Relaxed point defects in Mg3Co4Al8 (Fm-3m)

Each is one defect in a periodic cell, named by the atoms that it adds and removes. Nearby atoms may have rearranged, and its site needn't be the most stable one. Unless it was free, the lattice is the bulk crystal's, which may come from another functional.

One Co vacancy (Al32Co15Mg12, net moment 1.4 μB), relaxed in r2SCAN:
59
Lattice="-5.9617 -5.9617 0 5.9617 -5.9617 0 0 0 11.9234" pbc="T T T"
Mg 0 -9.526 0
Mg -3.565 -5.962 0
Co 0 -5.962 0
Mg 3.565 -5.962 0
Co -2.981 -2.981 0
Co 2.981 -2.981 0
Mg 0 -2.397 0
Al -1.423 -7.384 1.398
Al 1.423 -7.384 1.398
Al -1.423 -4.539 1.398
Al 1.423 -4.539 1.398
Al -3.982 -3.982 1.968
Al 3.982 -3.982 1.968
Al -1.98 -1.98 1.968
Al 1.98 -1.98 1.968
Mg 0 0 2.351
Co 0 -8.964 2.949
Co -3.003 -5.962 2.949
Co 3.003 -5.962 2.949
Co 0 -2.959 2.949
Mg 0 -5.962 3.39
Al -1.923 -7.885 4.028
Al 1.923 -7.885 4.028
Al -1.923 -4.039 4.028
Al 1.923 -4.039 4.028
Al -4.549 -4.549 4.511
Al 4.549 -4.549 4.511
Al -1.413 -1.413 4.511
Al 1.413 -1.413 4.511
Mg 0 -8.536 5.962
Mg -2.575 -5.962 5.962
Co 0 -5.962 5.962
Mg 2.575 -5.962 5.962
Mg 0 -3.387 5.962
Co -2.981 -2.981 5.962
Co 2.981 -2.981 5.962
Co 0 0 5.962
Al -4.549 -4.549 7.413
Al 4.549 -4.549 7.413
Al -1.413 -1.413 7.413
Al 1.413 -1.413 7.413
Al -1.923 -7.885 7.895
Al 1.923 -7.885 7.895
Al -1.923 -4.039 7.895
Al 1.923 -4.039 7.895
Mg 0 -5.962 8.534
Co 0 -8.964 8.975
Co -3.003 -5.962 8.975
Co 3.003 -5.962 8.975
Co 0 -2.959 8.975
Mg 0 0 9.572
Al -3.982 -3.982 9.956
Al 3.982 -3.982 9.956
Al -1.98 -1.98 9.956
Al 1.98 -1.98 9.956
Al -1.423 -7.384 10.526
Al 1.423 -7.384 10.526
Al -1.423 -4.539 10.526
Al 1.423 -4.539 10.526
